Relaxed crystal structures

VWO5 (P-1), relaxed in r2SCAN+U:
{"group": "P-1", "cell": {"a": 6.448, "b": 7.49, "c": 3.904, "alpha": 89.97, "beta": 90.58, "gamma": 73.07}, "sites": [["V", "2i", 0.3118, 0.6718, 0.0907], ["W", "2i", 0.2857, 0.1791, 0.0654], ["O", "2i", -0.0022, 0.7475, 0.994], ["O", "2i", 0.6307, 0.5996, 0.0021], ["O", "2i", 0.6364, 0.0841, -0.0003], ["O", "2i", 0.2987, 0.6743, 0.5015], ["O", "2i", 0.3003, 0.1751, 0.5159]]}

Ge7V3O20 (Cmmm), relaxed in r2SCAN+U:
{"group": "Cmmm", "cell": {"a": 6.263, "b": 6.236, "c": 14.531}, "sites": [["V", "2a", 0, 0, 0], ["V", "4k", 0, 0, 0.3998], ["Ge", "4k", 0, 0, 0.1998], ["Ge", "2c", 0.5, 0, 0.5], ["Ge", "4l", 0, 0.5, 0.1007], ["Ge", "4l", 0, 0.5, 0.2987], ["O", "4g", 0.3069, 0, 0], ["O", "8o", 0.305, 0, 0.1997], ["O", "8o", 0.3055, 0, 0.3993], ["O", "8n", 0, 0.1961, 0.1015], ["O", "8n", 0, 0.1961, 0.2981], ["O", "4j", 0, 0.2013, 0.5]]}

Ge2VO6 (Cmmm), relaxed in r2SCAN+U:
{"group": "Cmmm", "cell": {"a": 6.266, "b": 6.242, "c": 8.721}, "sites": [["Ge", "2a", 0, 0, 0], ["V", "4k", 0, 0, 0.3331], ["Ge", "2c", 0.5, 0, 0.5], ["Ge", "4l", 0, 0.5, 0.1648], ["O", "4g", 0.305, 0, 0], ["O", "8o", 0.3055, 0, 0.3323], ["O", "8n", 0, 0.1961, 0.1638], ["O", "4j", 0, 0.2014, 0.5]]}
